Relaxed structures: P31c Si3N4(10-10) on R-3m Ba2NF(10-14)

3 cells of Si3N4(10-10) on 4 of Ba2NF(10-14), with [1-210] along [1-210]; the film is strained by +2.7% and −4.8% in the plane and +0.6% along its normal. The learned potential PET-MAD placed the film on the substrate, for up to three pairs of terminations. DFT then relaxed up to 6 Å on each side of the interface, with the rest of the substrate held and the rest of the film rigid, and the same atoms of each slab alone.

The interface (64 Ba, 32 F, 176 N and 108 Si atoms), relaxed in r2SCAN+rVV10:
380
Lattice="7.9535 0 0 0 16.0306 0 0 0 57.6" pbc="T T F"
Ba 0.005 0.511 7.241
Ba 3.982 0.511 7.241
Ba 0.005 8.527 7.241
Ba 3.982 8.527 7.241
F 2.002 6.34 7.429
F 5.978 6.34 7.429
F 2.002 14.355 7.429
F 5.978 14.355 7.429
Ba 3.97 4.147 7.468
Ba 7.947 4.147 7.468
Ba 3.97 12.162 7.468
Ba 7.947 12.162 7.468
N 1.993 2.205 7.589
N 5.97 2.205 7.589
N 1.993 10.22 7.589
N 5.97 10.22 7.589
F 0.005 0.23 10.036
F 3.982 0.23 10.036
F 0.005 8.245 10.036
F 3.982 8.245 10.036
Ba 1.984 2.364 10.131
Ba 5.961 2.364 10.131
Ba 1.984 10.379 10.131
Ba 5.961 10.379 10.131
N 0 4.272 10.152
N 3.976 4.272 10.152
N 0 12.288 10.152
N 3.976 12.288 10.152
Ba 1.987 6.12 10.255
Ba 5.963 6.12 10.255
Ba 1.987 14.135 10.255
Ba 5.963 14.135 10.255
F 1.988 2.158 13.035
F 5.965 2.158 13.035
Ba 0 4.276 12.955
Ba 3.977 4.276 12.955
N 1.988 6.165 13.035
N 5.965 6.165 13.035
F 1.988 10.173 13.035
F 5.965 10.173 13.035
Ba 0 12.292 12.955
Ba 3.977 12.292 12.955
N 1.988 14.181 13.035
N 5.965 14.181 13.035
Ba 0 0.039 13.115
Ba 3.977 0.039 13.115
Ba 0 8.054 13.115
Ba 3.977 8.054 13.115
Ba 1.988 6.249 15.777
Ba 5.965 6.249 15.777
Ba 1.988 14.265 15.777
Ba 5.965 14.265 15.777
N 0 0.123 15.858
N 3.977 0.123 15.858
Ba 1.988 2.012 15.938
Ba 5.965 2.012 15.938
F 0 4.131 15.858
F 3.977 4.131 15.858
N 0 8.138 15.858
N 3.977 8.138 15.858
Ba 1.988 10.027 15.938
Ba 5.965 10.027 15.938
F 0 12.146 15.858
F 3.977 12.146 15.858
Ba 0 0.207 18.6
Ba 3.977 0.207 18.6
Ba 0 8.222 18.6
Ba 3.977 8.222 18.6
N 1.988 2.096 18.68
N 5.965 2.096 18.68
F 1.988 6.104 18.68
F 5.965 6.104 18.68
N 1.988 10.111 18.68
N 5.965 10.111 18.68
F 1.988 14.119 18.68
F 5.965 14.119 18.68
Ba 0 3.985 18.761
Ba 3.977 3.985 18.761
Ba 0 12 18.761
Ba 3.977 12 18.761
Ba 1.988 2.18 21.423
Ba 5.965 2.18 21.423
Ba 1.988 10.195 21.423
Ba 5.965 10.195 21.423
F 0 0.062 21.503
F 3.977 0.062 21.503
N 0 4.069 21.503
N 3.977 4.069 21.503
F 0 8.077 21.503
F 3.977 8.077 21.503
N 0 12.084 21.503
N 3.977 12.084 21.503
Ba 1.988 5.958 21.584
Ba 5.965 5.958 21.584
Ba 1.988 13.973 21.584
Ba 5.965 13.973 21.584
F 5.943 2.058 24.108
N 2.006 6.043 24.085
N 1.975 14.121 24.243
F 1.958 2.074 24.309
Ba 0.024 4.183 24.341
N 5.986 5.983 24.294
F 2.013 10.104 24.265
F 5.99 10.089 24.288
Ba 0.056 12.258 24.309
Ba 3.949 12.27 24.312
N 5.968 14.079 24.326
Ba 3.963 4.172 24.361
Ba 0.091 7.898 24.45
Ba 3.933 7.898 24.417
Ba 3.941 0.046 24.601
Ba 7.893 0.047 24.602
N 4.026 8.105 26.827
F 3.729 4.416 26.949
N 0.117 8.13 26.87
F 4.011 11.951 26.948
F 0.363 4.458 26.951
F 0.026 11.99 26.979
N 3.853 0.145 27.122
N 7.857 0.173 27.127
Ba 6.013 9.907 27.105
Ba 5.999 6.087 27.237
Ba 6.02 14.112 27.236
Ba 1.966 14.387 27.513
Ba 2.077 9.904 27.589
Ba 1.776 2.245 27.703
Ba 2.089 6.374 27.775
Ba 5.583 1.502 28.492
N 5.961 4.484 29.648
N 6.081 9.857 29.77
N 5.895 15.011 29.803
N 3.388 3.155 29.888
N 3.492 8.686 29.858
N 0.819 8.994 30.017
N 0.711 14.268 30.011
N 0.606 3.385 30.083
N 3.413 13.244 30.413
Si 4.531 4.208 30.516
Si 7.327 4.335 30.574
Si 4.9 9.055 30.568
Si 7.517 9.839 30.587
Si 7.353 15.056 30.583
Si 4.528 14.584 30.702
Si 2.064 3.301 30.959
Si 2.21 8.798 30.962
Si 1.952 14.003 31.104
Si 3.223 0.546 31.683
Si 3.26 5.956 31.673
Si 3.139 11.774 31.682
N 2.206 1.963 32.046
N 2.274 7.426 32.019
N 2.306 10.246 31.963
N 2.139 4.701 32.067
N 7.397 5.238 32.056
N 7.446 10.662 32.077
N 7.398 15.901 32.087
N 5.114 3.695 32.196
N 1.834 12.728 32.233
N 2.146 15.346 32.197
N 5.2 8.978 32.251
N 5.133 14.356 32.324
N 4.647 11.684 32.544
N 4.664 0.957 32.59
N 4.651 6.293 32.694
Si 5.86 10.482 32.829
Si 5.853 5.098 32.868
Si 5.845 15.804 32.888
Si 0.832 5.01 33.129
Si 0.936 10.458 33.088
Si 0.812 15.711 33.198
Si 4.767 2.482 33.375
Si 4.797 7.795 33.462
Si 4.789 13.153 33.463
Si 1.85 2.343 33.709
Si 1.865 7.7 33.696
N 0.671 8.934 33.935
Si 1.764 13.088 33.877
N 0.63 3.535 34.011
N 0.588 14.283 34.14
N 1.161 6.241 34.319
N 1.136 0.903 34.35
N 3.396 2.713 34.414
N 3.403 8.096 34.429
N 1.139 11.572 34.385
N 3.381 13.399 34.434
N 6.068 2.216 34.538
N 6.258 4.868 34.518
N 6.233 10.22 34.486
N 6.202 15.563 34.538
N 6.109 7.566 34.575
N 6.065 12.889 34.585
Si 7.176 8.842 34.928
Si 7.14 3.467 34.955
Si 7.085 14.181 35.001
Si 6.034 0.851 35.581
Si 6.047 6.171 35.58
Si 6.039 11.498 35.588
Si 1.095 0.797 36.077
Si 3.622 2.393 36.108
Si 1.095 6.14 36.077
Si 3.622 7.736 36.108
Si 1.095 11.484 36.077
Si 3.622 13.08 36.108
N 4.481 0.911 36.349
N 4.481 6.254 36.349
N 4.481 11.598 36.349
N 1.973 2.156 36.647
N 1.973 7.499 36.647
N 1.973 12.843 36.647
N 7.402 0.792 36.67
N 7.404 3.461 36.678
N 1.973 4.828 36.696
N 7.402 6.136 36.67
N 7.404 8.804 36.678
N 1.973 10.171 36.696
N 7.402 11.479 36.67
N 7.404 14.148 36.678
N 1.973 15.515 36.696
N 4.481 3.585 36.996
N 4.481 8.929 36.996
N 4.481 14.272 36.996
Si 3.621 5.065 37.24
Si 3.621 10.409 37.24
Si 3.621 15.752 37.24
Si 1.096 3.468 37.27
Si 1.096 8.812 37.27
Si 1.096 14.155 37.27
Si 6.036 3.468 37.769
Si 6.036 8.811 37.769
Si 6.036 14.155 37.769
Si 7.11 0.79 38.385
Si 7.11 6.134 38.385
Si 7.11 11.477 38.385
N 6.174 2.153 38.829
N 6.092 4.834 38.793
N 6.174 7.496 38.829
N 6.092 10.178 38.793
N 6.174 12.84 38.829
N 6.092 15.521 38.793
N 3.422 0.067 38.919
N 3.422 5.411 38.919
N 3.422 10.754 38.919
N 1.185 3.59 38.994
N 1.185 8.934 38.994
N 1.185 14.277 38.994
N 0.627 0.916 39.304
N 0.627 6.259 39.304
N 0.627 11.603 39.304
Si 1.848 5.077 39.572
Si 1.848 10.42 39.572
Si 1.848 15.764 39.572
Si 4.791 5.079 39.926
Si 4.791 10.422 39.926
Si 4.791 15.766 39.926
Si 0.811 2.401 40.168
Si 0.811 7.745 40.168
Si 0.811 13.088 40.168
Si 5.823 2.41 40.518
Si 5.823 7.753 40.518
Si 5.823 13.097 40.518
N 4.602 3.592 40.789
N 4.602 8.936 40.789
N 4.602 14.28 40.789
N 5.167 0.922 41.102
N 5.167 6.266 41.102
N 5.167 11.609 41.102
N 7.397 2.738 41.176
N 7.397 8.082 41.176
N 7.397 13.425 41.176
N 2.113 2.16 41.302
N 2.197 4.818 41.261
N 2.113 7.503 41.302
N 2.197 10.162 41.261
N 2.113 12.847 41.302
N 2.197 15.505 41.261
Si 3.133 3.458 41.709
Si 3.133 8.802 41.709
Si 3.133 14.145 41.709
Si 2.059 0.79 42.322
Si 2.059 6.133 42.322
Si 2.059 11.477 42.322
Si 5.072 0.797 42.823
Si 5.072 6.14 42.823
Si 5.072 11.484 42.823
Si 7.599 2.393 42.855
Si 7.599 7.736 42.855
Si 7.599 13.08 42.855
N 0.504 0.911 43.096
N 0.504 6.254 43.096
N 0.504 11.598 43.096
N 3.425 0.792 43.417
N 5.95 2.156 43.394
N 3.428 3.461 43.424
N 5.95 4.828 43.442
N 3.425 6.136 43.417
N 5.95 7.499 43.394
N 3.428 8.804 43.424
N 5.95 10.171 43.442
N 3.425 11.479 43.417
N 5.95 12.843 43.394
N 3.428 14.148 43.424
N 5.95 15.515 43.442
N 0.504 3.585 43.742
N 0.504 8.929 43.742
N 0.504 14.272 43.742
Si 5.073 3.468 44.017
Si 7.598 5.065 43.987
Si 5.073 8.812 44.017
Si 7.598 10.409 43.987
Si 5.073 14.155 44.017
Si 7.598 15.752 43.987
Si 2.06 3.468 44.515
Si 2.06 8.811 44.515
Si 2.06 14.155 44.515
Si 3.157 0.846 45.14
Si 3.157 6.189 45.14
Si 3.157 11.533 45.14
N 2.126 4.873 45.499
N 2.126 10.216 45.499
N 2.126 15.56 45.499
N 7.37 0.061 45.645
N 2.211 2.196 45.614
N 7.37 5.405 45.645
N 2.211 7.54 45.614
N 7.37 10.748 45.645
N 2.211 12.883 45.614
N 5.111 3.592 45.747
N 5.111 8.935 45.747
N 5.111 14.279 45.747
N 4.62 1.007 46.042
N 4.62 6.351 46.042
N 4.62 11.694 46.042
Si 5.759 5.103 46.25
Si 5.759 10.446 46.25
Si 5.759 15.79 46.25
Si 0.819 5.088 46.59
Si 0.819 10.431 46.59
Si 0.819 15.774 46.59
Si 4.868 2.442 47.055
Si 4.868 7.785 47.055
Si 4.868 13.129 47.055
Si 1.855 2.418 47.295
Si 1.855 7.762 47.295
Si 1.855 13.105 47.295
N 0.652 3.638 47.525
N 0.652 8.982 47.525
N 0.652 14.325 47.525
N 1.164 0.917 47.764
N 1.164 6.26 47.764
N 1.164 11.604 47.764
N 5.918 4.84 47.891
N 5.918 10.183 47.891
N 5.918 15.527 47.891
N 3.42 2.549 48.092
N 3.42 7.893 48.092
N 3.42 13.236 48.092
N 6.271 2.224 48.209
N 6.271 7.568 48.209
N 6.271 12.911 48.209
Si 7.112 3.744 48.431
Si 7.112 9.088 48.431
Si 7.112 14.431 48.431
Si 6.047 0.696 49.134
Si 6.047 6.039 49.134
Si 6.047 11.383 49.134
Si 0.934 0.587 49.421
Si 0.934 5.93 49.421
Si 0.934 11.274 49.421
Si 3.44 1.677 49.632
Si 3.44 7.02 49.632
Si 3.44 12.364 49.632
N 7.487 5.041 49.72
N 7.487 10.385 49.72
N 7.487 15.728 49.72
N 4.762 0.898 50.139
N 4.762 6.242 50.139
N 4.762 11.585 50.139
N 1.941 1.458 50.331
N 1.941 6.802 50.331
N 1.941 12.145 50.331

The strained slab of P31c Si3N4(10-10) alone (144 N and 108 Si atoms), relaxed in r2SCAN+rVV10:
252
Lattice="7.9535 0 0 0 16.0306 0 0 0 33.6" pbc="T T F"
N 5.948 4.143 6.512
N 5.948 9.487 6.512
N 5.949 14.831 6.512
N 0.813 3.616 6.696
N 0.814 8.959 6.695
N 0.814 14.303 6.696
N 3.518 2.41 7.136
N 3.518 7.754 7.136
N 3.519 13.097 7.137
Si 7.438 4.366 7.216
Si 7.438 9.71 7.216
Si 7.438 15.053 7.216
Si 4.927 3.288 7.421
Si 4.927 8.631 7.42
Si 4.928 13.975 7.421
Si 2.084 3.4 7.719
Si 2.084 8.743 7.719
Si 2.084 14.087 7.719
Si 3.148 1.109 8.409
Si 3.148 6.452 8.409
Si 3.148 11.796 8.409
N 2.304 4.934 8.632
N 2.304 10.277 8.632
N 2.304 15.622 8.632
N 7.41 5.252 8.743
N 7.409 10.595 8.743
N 7.41 15.939 8.743
N 1.942 2.194 8.955
N 1.942 7.537 8.955
N 1.942 12.88 8.955
N 5.148 3.636 9.075
N 5.148 8.98 9.075
N 5.148 14.323 9.075
N 4.652 1.011 9.306
N 4.652 6.354 9.306
N 4.652 11.697 9.305
Si 5.849 5.131 9.55
Si 5.849 10.475 9.55
Si 5.849 15.818 9.55
Si 0.901 5.152 9.787
Si 0.901 10.495 9.787
Si 0.901 15.838 9.787
Si 4.803 2.461 10.251
Si 4.803 7.804 10.25
Si 4.803 13.148 10.251
Si 1.789 2.464 10.598
Si 1.789 7.807 10.598
Si 1.789 13.15 10.598
N 0.653 3.714 10.796
N 0.653 9.058 10.796
N 0.652 14.401 10.796
N 1.14 0.951 11.099
N 1.139 6.294 11.098
N 1.139 11.637 11.098
N 3.4 2.753 11.2
N 6.211 4.923 11.23
N 3.401 8.097 11.2
N 6.211 10.266 11.23
N 3.401 13.44 11.2
N 6.211 15.61 11.23
N 6.11 2.251 11.345
N 6.11 7.594 11.345
N 6.11 12.937 11.345
Si 7.145 3.565 11.705
Si 7.145 8.908 11.705
Si 7.144 14.252 11.705
Si 6.056 0.853 12.336
Si 6.056 6.197 12.336
Si 6.056 11.54 12.336
Si 1.106 0.816 12.83
Si 1.106 6.16 12.83
Si 1.106 11.504 12.83
Si 3.633 2.412 12.862
Si 3.633 7.756 12.862
Si 3.633 13.099 12.862
N 4.492 0.93 13.103
N 4.492 6.274 13.103
N 4.492 11.617 13.103
N 7.413 0.812 13.424
N 1.984 2.175 13.401
N 7.416 3.481 13.431
N 1.985 4.847 13.449
N 7.413 6.156 13.424
N 1.984 7.519 13.401
N 7.416 8.824 13.431
N 1.985 10.191 13.449
N 7.413 11.499 13.424
N 1.984 12.862 13.401
N 7.416 14.168 13.431
N 1.985 15.534 13.449
N 4.492 3.605 13.749
N 4.492 8.948 13.749
N 4.492 14.292 13.749
Si 1.107 3.488 14.024
Si 3.632 5.085 13.994
Si 1.107 8.831 14.024
Si 3.632 10.428 13.994
Si 1.107 14.175 14.024
Si 3.632 15.772 13.994
Si 6.048 3.487 14.522
Si 6.048 8.831 14.522
Si 6.048 14.175 14.522
Si 7.121 0.81 15.139
Si 7.121 6.153 15.139
Si 7.121 11.497 15.139
N 6.104 4.854 15.546
N 6.104 10.197 15.546
N 6.104 15.541 15.546
N 6.185 2.172 15.582
N 6.185 7.516 15.582
N 6.185 12.859 15.582
N 3.433 0.087 15.673
N 1.197 3.61 15.747
N 3.433 5.43 15.673
N 1.197 8.953 15.747
N 3.433 10.774 15.673
N 1.197 14.297 15.747
N 0.638 0.935 16.057
N 0.638 6.279 16.057
N 0.638 11.622 16.057
Si 1.86 5.096 16.326
Si 1.86 10.44 16.326
Si 1.86 15.783 16.326
Si 4.802 5.098 16.68
Si 4.802 10.442 16.68
Si 4.802 15.785 16.68
Si 0.822 2.421 16.921
Si 0.822 7.764 16.921
Si 0.822 13.108 16.921
Si 5.834 2.429 17.271
Si 5.834 7.773 17.271
Si 5.834 13.116 17.271
N 4.613 3.612 17.543
N 4.613 8.956 17.543
N 4.613 14.299 17.543
N 5.178 0.942 17.855
N 7.408 2.758 17.929
N 5.178 6.285 17.855
N 7.408 8.101 17.929
N 5.178 11.629 17.855
N 7.408 13.445 17.929
N 2.209 4.838 18.015
N 2.209 10.181 18.015
N 2.209 15.525 18.015
N 2.124 2.18 18.056
N 2.124 7.523 18.056
N 2.124 12.867 18.056
Si 3.145 3.478 18.462
Si 3.145 8.821 18.462
Si 3.145 14.165 18.462
Si 2.07 0.81 19.076
Si 2.07 6.153 19.076
Si 2.07 11.497 19.076
Si 5.083 0.816 19.576
Si 7.61 2.412 19.608
Si 5.083 6.16 19.576
Si 7.61 7.756 19.608
Si 5.083 11.504 19.576
Si 7.61 13.099 19.608
N 0.515 0.93 19.849
N 0.515 6.274 19.849
N 0.515 11.617 19.849
N 5.961 2.175 20.147
N 5.961 7.519 20.147
N 5.961 12.862 20.147
N 3.437 0.812 20.17
N 3.439 3.481 20.177
N 5.961 4.847 20.195
N 3.437 6.156 20.17
N 3.439 8.824 20.177
N 5.961 10.191 20.195
N 3.437 11.499 20.17
N 3.439 14.168 20.177
N 5.961 15.534 20.195
N 0.515 3.605 20.496
N 0.515 8.948 20.496
N 0.515 14.292 20.496
Si 7.609 5.085 20.74
Si 7.609 10.428 20.74
Si 7.609 15.772 20.74
Si 5.084 3.488 20.77
Si 5.084 8.831 20.77
Si 5.084 14.175 20.77
Si 2.071 3.487 21.268
Si 2.071 8.831 21.268
Si 2.071 14.175 21.268
Si 3.169 0.865 21.893
Si 3.169 6.209 21.893
Si 3.169 11.553 21.893
N 2.138 4.892 22.252
N 2.138 10.236 22.252
N 2.138 15.579 22.252
N 7.381 0.081 22.398
N 2.222 2.216 22.367
N 7.381 5.424 22.398
N 2.222 7.56 22.367
N 7.381 10.768 22.398
N 2.222 12.903 22.367
N 5.122 3.611 22.5
N 5.122 8.955 22.5
N 5.122 14.299 22.5
N 4.632 1.027 22.795
N 4.632 6.37 22.795
N 4.632 11.714 22.795
Si 5.77 5.123 23.003
Si 5.77 10.466 23.003
Si 5.77 15.81 23.003
Si 0.83 5.107 23.343
Si 0.83 10.451 23.343
Si 0.83 15.794 23.343
Si 4.88 2.461 23.808
Si 4.88 7.805 23.808
Si 4.88 13.148 23.808
Si 1.867 2.438 24.049
Si 1.867 7.782 24.049
Si 1.867 13.125 24.049
N 0.663 3.658 24.279
N 0.663 9.001 24.279
N 0.663 14.345 24.279
N 1.175 0.936 24.517
N 1.175 6.28 24.517
N 1.175 11.623 24.517
N 5.929 4.859 24.645
N 5.929 10.203 24.645
N 5.929 15.546 24.645
N 3.431 2.569 24.845
N 3.431 7.912 24.845
N 3.431 13.256 24.845
N 6.282 2.244 24.963
N 6.282 7.588 24.963
N 6.282 12.931 24.963
Si 7.123 3.764 25.184
Si 7.123 9.107 25.184
Si 7.123 14.451 25.184
Si 6.059 0.715 25.887
Si 6.059 6.059 25.887
Si 6.059 11.402 25.887
Si 0.946 0.606 26.174
Si 0.946 5.95 26.174
Si 0.946 11.293 26.174
Si 3.451 1.696 26.386
Si 3.451 7.04 26.386
Si 3.451 12.383 26.386
N 7.499 5.061 26.473
N 7.499 10.404 26.473
N 7.499 15.748 26.473
N 4.774 0.918 26.892
N 4.774 6.261 26.892
N 4.774 11.605 26.892
N 1.953 1.478 27.084
N 1.953 6.822 27.084
N 1.953 12.165 27.084
